Relaxed structures: BiI3 on GaGeTe

In the stack, the two sheets are strained by up to about 3% to share a cell.

The stack (Bi8Ga26Ge26I24Te26), relaxed in r2SCAN+rVV10:
110
Lattice="14.8715 0 0 7.4357 12.8791 0 0 0 29.6268" pbc="T T F"
Te 8.578 0.328 7.035
Te 4.571 1.322 7.034
Te 15.439 2.312 7.036
Te 11.442 3.298 7.034
Te 7.436 4.294 7.034
Te 3.431 5.286 7.035
Te 14.299 6.275 7.035
Te 10.299 7.266 7.035
Te 6.295 8.26 7.034
Te 17.159 9.245 7.035
Te 13.156 10.238 7.035
Te 9.153 11.232 7.036
Te 20.021 12.215 7.036
Ga 2.282 0.666 8.269
Ga 13.154 1.643 8.268
Ga 9.152 2.639 8.259
Ga 5.146 3.633 8.259
Ga 16.013 4.624 8.264
Ga 12.012 5.607 8.262
Ga 8.011 6.608 8.26
Ga 18.881 7.598 8.262
Ga 14.871 8.587 8.265
Ga 10.87 9.579 8.264
Ga 6.871 10.57 8.269
Ga 17.732 11.555 8.264
Ga 13.722 12.552 8.262
Ge 2.288 0.662 10.7
Ge 13.154 1.65 10.7
Ge 9.153 2.645 10.695
Ge 5.151 3.63 10.695
Ge 16.014 4.618 10.696
Ge 12.006 5.616 10.695
Ge 8.005 6.604 10.695
Ge 18.876 7.589 10.695
Ge 14.871 8.586 10.697
Ge 10.865 9.581 10.697
Ge 6.865 10.567 10.7
Ge 17.735 11.559 10.697
Ge 13.732 12.553 10.696
Ge 0 0 11.475
Ge 10.866 0.991 11.475
Ge 6.868 1.983 11.476
Ge 2.863 2.973 11.473
Ge 13.724 3.961 11.466
Ge 9.722 4.954 11.476
Ge 5.722 5.941 11.473
Ge 16.587 6.931 11.461
Ge 12.579 7.927 11.464
Ge 8.58 8.915 11.476
Ge 19.449 9.904 11.469
Ge 15.445 10.901 11.465
Ge 11.441 11.893 11.471
Ga 10.866 0.995 13.91
Ga 6.867 1.987 13.912
Ga 2.871 2.968 13.907
Ga 13.731 3.948 13.897
Ga 9.722 4.95 13.911
Ga 5.729 5.945 13.907
Ga 16.592 6.936 13.888
Ga 12.575 7.921 13.892
Ga 8.575 8.914 13.913
Ga 19.451 9.917 13.9
Ga 15.433 10.906 13.894
Ga 11.429 11.891 13.904
Ga 7.437 12.876 13.909
Te 8.573 0.33 15.145
Te 4.582 1.319 15.147
Te 15.455 2.31 15.138
Te 11.446 3.301 15.142
Te 3.438 5.293 15.126
Te 14.303 6.268 15.099
Te 10.297 7.257 15.142
Te 6.284 8.261 15.143
Te 17.151 9.253 15.104
Te 13.145 10.23 15.116
Te 20.018 12.224 15.145
Te 7.439 4.295 15.155
Te 9.148 11.226 15.151
I 2.794 0.167 18.968
I 10.24 0.169 18.968
I 6.499 2.324 18.965
I 13.923 2.33 18.97
I 2.771 4.441 18.982
I 10.208 4.461 18.97
I 6.521 6.6 18.967
I 13.935 6.623 19.026
I 17.674 8.741 19.027
I 10.223 8.776 18.969
I 6.505 10.886 18.962
I 13.963 10.915 19.016
Bi 4.029 2.311 20.819
Bi 11.463 2.318 20.818
Bi 7.746 4.461 20.817
Bi 15.181 4.458 20.834
Bi 7.743 8.757 20.815
Bi 15.182 8.759 20.844
Bi 11.46 10.905 20.82
Bi 18.902 10.908 20.824
I 5.258 0.172 22.663
I 12.698 0.179 22.658
I 1.555 2.317 22.661
I 8.987 2.322 22.66
I 5.267 4.453 22.656
I 12.7 4.453 22.663
I 8.975 6.609 22.655
I 16.414 6.6 22.668
I 5.278 8.764 22.659
I 12.701 8.768 22.665
I 8.986 10.893 22.655
I 16.437 10.905 22.668
